Relaxed crystal structures

Ni4Zn3Si2 (P4/mmm), relaxed in r2SCAN:
{"group": "P4/mmm", "cell": {"a": 2.742, "c": 14.416}, "sites": [["Zn", "1a", 0, 0, 0], ["Ni", "2h", 0.5, 0.5, 0.1083], ["Zn", "2g", 0, 0, 0.2149], ["Ni", "2h", 0.5, 0.5, 0.3336], ["Si", "2g", 0, 0, 0.4185]]}

Ca3Si4B12 (Cmmm), relaxed in r2SCAN:
{"group": "Cmmm", "cell": {"a": 4.121, "b": 28.75, "c": 4.084}, "sites": [["Ca", "2c", 0.5, 0, 0.5], ["Ca", "4j", 0, 0.3654, 0.5], ["B", "4i", 0, 0.0289, 0], ["B", "8n", 0, 0.0724, 0.2987], ["B", "8p", 0.2996, 0.0712, 0], ["B", "4i", 0, 0.1154, 0], ["Si", "4i", 0, 0.1848, 0], ["Si", "4j", 0, 0.227, 0.5]]}

Ca3Si2B15 (Cmmm), relaxed in r2SCAN:
{"group": "Cmmm", "cell": {"a": 4.129, "b": 53.507, "c": 4.113}, "sites": [["Ca", "4j", 0, 0.4619, 0.5], ["Ca", "4j", 0, 0.386, 0.5], ["Ca", "4j", 0, 0.312, 0.5], ["B", "4g", 0.2984, 0, 0], ["B", "4k", 0, 0, 0.2984], ["B", "4i", 0, 0.0231, 0], ["B", "4i", 0, 0.0542, 0], ["B", "8n", 0, 0.0773, 0.2984], ["B", "8p", 0.2985, 0.0773, 0], ["B", "4i", 0, 0.1004, 0], ["B", "4i", 0, 0.1316, 0], ["B", "8n", 0, 0.1549, 0.2983], ["B", "8p", 0.2991, 0.1542, 0], ["B", "4i", 0, 0.178, 0], ["Si", "4i", 0, 0.2152, 0], ["Si", "4j", 0, 0.2378, 0.5]]}

Ca4Si3B21 (Cmmm), relaxed in r2SCAN:
{"group": "Cmmm", "cell": {"a": 4.116, "b": 75.124, "c": 4.122}, "sites": [["Ca", "4j", 0, 0.4727, 0.5], ["Ca", "4j", 0, 0.4181, 0.5], ["Ca", "4j", 0, 0.3639, 0.5], ["Ca", "4j", 0, 0.3109, 0.5], ["B", "4g", 0.2983, 0, 0], ["B", "4k", 0, 0, 0.2983], ["B", "4i", 0, 0.0164, 0], ["B", "4i", 0, 0.0387, 0], ["B", "8n", 0, 0.0551, 0.2983], ["B", "8p", 0.2983, 0.0551, 0], ["B", "4i", 0, 0.0715, 0], ["B", "4i", 0, 0.0937, 0], ["B", "8n", 0, 0.1101, 0.2985], ["B", "8p", 0.2984, 0.1102, 0], ["B", "4i", 0, 0.1266, 0], ["B", "4i", 0, 0.1488, 0], ["B", "8n", 0, 0.1649, 0.2991], ["B", "8p", 0.2982, 0.1654, 0], ["B", "4i", 0, 0.1819, 0], ["Si", "4i", 0, 0.2084, 0], ["Si", "4i", 0, 0.2755, 0], ["Si", "4j", 0, 0.2583, 0.5]]}

Ca4Si3B18 (I-4m2), relaxed in r2SCAN:
{"group": "I-4m2", "cell": {"a": 4.116, "c": 34.575}, "sites": [["Ca", "4e", 0, 0, 0.4425], ["Ca", "4e", 0, 0, 0.329], ["B", "8i", 0.2988, 0, -0.0001], ["B", "4e", 0, 0, 0.0358], ["B", "4e", 0, 0, 0.0839], ["B", "8i", 0.2994, 0, 0.119], ["B", "8i", 0.2983, 0, 0.8799], ["B", "4e", 0, 0, 0.1559], ["Si", "4e", 0, 0, 0.2136], ["Si", "2c", 0, 0.5, 0.25]]}

Ca5Si4B30 (Pmma), relaxed in r2SCAN:
{"group": "Pmma", "cell": {"a": 5.913, "b": 4.116, "c": 35.889}, "sites": [["Ca", "2f", 0.75, 0.5, 0.0404], ["Ca", "2f", 0.25, 0.5, 0.1213], ["Ca", "2f", 0.75, 0.5, 0.2019], ["Ca", "2f", 0.25, 0.5, 0.2839], ["Ca", "2f", 0.75, 0.5, 0.3607], ["B", "4k", 0.25, 0.2982, 0.0405], ["B", "4i", 0.102, 0, 0.0162], ["B", "4i", 0.102, 0, 0.0647], ["B", "4k", 0.75, 0.2982, 0.1214], ["B", "4i", 0.602, 0, 0.0971], ["B", "4i", 0.602, 0, 0.1457], ["B", "4k", 0.25, 0.2983, 0.2024], ["B", "4i", 0.102, 0, 0.1781], ["B", "4i", 0.1021, 0, 0.2267], ["B", "4k", 0.75, 0.298, 0.2832], ["B", "4i", 0.6017, 0, 0.259], ["B", "4i", 0.6012, 0, 0.3075], ["B", "4k", 0.25, 0.2994, 0.3646], ["B", "4i", 0.1001, 0, 0.3406], ["B", "4i", 0.1054, 0, 0.3892], ["Si", "4i", 0.5538, 0, 0.4383], ["Si", "4j", 0.4451, 0.5, 0.4688]]}

Ca5Si4B30 (Cmmm), relaxed in r2SCAN:
{"group": "Cmmm", "cell": {"a": 5.908, "b": 71.958, "c": 4.118}, "sites": [["Ca", "4j", 0, 0.2701, 0.5], ["Ca", "4j", 0, 0.1896, 0.5], ["Ca", "4j", 0, 0.3506, 0.5], ["Ca", "4j", 0, 0.1086, 0.5], ["Ca", "4j", 0, 0.4297, 0.5], ["B", "8n", 0, 0.2298, 0.2982], ["B", "8n", 0, 0.3106, 0.2982], ["B", "8n", 0, 0.149, 0.2983], ["B", "8n", 0, 0.3913, 0.298], ["B", "8n", 0, 0.068, 0.2995], ["B", "8p", 0.1481, 0.2419, 0], ["B", "8p", 0.1481, 0.2177, 0], ["B", "8p", 0.3519, 0.2015, 0], ["B", "8p", 0.3518, 0.1773, 0], ["B", "8p", 0.1481, 0.1611, 0], ["B", "8p", 0.148, 0.1369, 0], ["B", "8p", 0.3516, 0.1207, 0], ["B", "8p", 0.3511, 0.0965, 0], ["B", "8p", 0.1499, 0.08, 0], ["B", "8p", 0.1448, 0.0558, 0], ["Si", "8p", 0.3036, 0.0313, 0], ["Si", "8q", 0.1977, 0.0164, 0.5]]}

Ca5Si4B30 (Amm2), relaxed in r2SCAN:
{"group": "Amm2", "cell": {"a": 4.118, "b": 4.12, "c": 104.987}, "sites": [["Ca", "2b", 0.5, 0, 0.5], ["Ca", "2b", 0.5, 0, 0.5394], ["Ca", "2b", 0.5, 0, 0.5786], ["Ca", "2b", 0.5, 0, 0.6178], ["Ca", "2b", 0.5, 0, 0.6566], ["Ca", "2b", 0.5, 0, 0.6946], ["Ca", "2b", 0.5, 0, 0.4606], ["Ca", "2b", 0.5, 0, 0.421], ["Ca", "2b", 0.5, 0, 0.3812], ["Ca", "2b", 0.5, 0, 0.341], ["B", "4c", 0.2983, 0, 0.0199], ["B", "4d", 0, 0.2982, 0.0199], ["B", "2a", 0, 0, 0.0081], ["B", "2a", 0, 0, 0.0316], ["B", "4c", 0.2983, 0, 0.0593], ["B", "4d", 0, 0.2983, 0.0593], ["B", "2a", 0, 0, 0.0475], ["B", "2a", 0, 0, 0.071], ["B", "4c", 0.2983, 0, 0.0987], ["B", "4d", 0, 0.2983, 0.0987], ["B", "2a", 0, 0, 0.087], ["B", "2a", 0, 0, 0.1105], ["B", "4c", 0.2983, 0, 0.1381], ["B", "4d", 0, 0.2985, 0.1381], ["B", "2a", 0, 0, 0.1264], ["B", "2a", 0, 0, 0.1499], ["B", "4c", 0.2982, 0, 0.1777], ["B", "4d", 0, 0.2991, 0.1773], ["B", "2a", 0, 0, 0.1658], ["B", "2a", 0, 0, 0.1894], ["B", "4c", 0.2983, 0, 0.9805], ["B", "4d", 0, 0.2983, 0.9805], ["B", "2a", 0, 0, 0.9922], ["B", "2a", 0, 0, 0.9687], ["B", "4c", 0.2984, 0, 0.9411], ["B", "4d", 0, 0.2983, 0.9411], ["B", "2a", 0, 0, 0.9528], ["B", "2a", 0, 0, 0.9293], ["B", "4c", 0.2985, 0, 0.9017], ["B", "4d", 0, 0.2984, 0.9017], ["B", "2a", 0, 0, 0.9134], ["B", "2a", 0, 0, 0.8899], ["B", "4c", 0.2989, 0, 0.8623], ["B", "4d", 0, 0.2987, 0.8623], ["B", "2a", 0, 0, 0.874], ["B", "2a", 0, 0, 0.8505], ["B", "4c", 0.3013, 0, 0.8229], ["B", "4d", 0, 0.3013, 0.8228], ["B", "2a", 0, 0, 0.8346], ["B", "2a", 0, 0, 0.8115], ["Si", "2a", 0, 0, 0.2084], ["Si", "2b", 0.5, 0, 0.22], ["Si", "2b", 0.5, 0, 0.7324], ["Si", "2a", 0, 0, 0.7445], ["Si", "2a", 0, 0, 0.2567], ["Si", "2b", 0.5, 0, 0.2689], ["Si", "2b", 0.5, 0, 0.7813], ["Si", "2a", 0, 0, 0.7931]]}
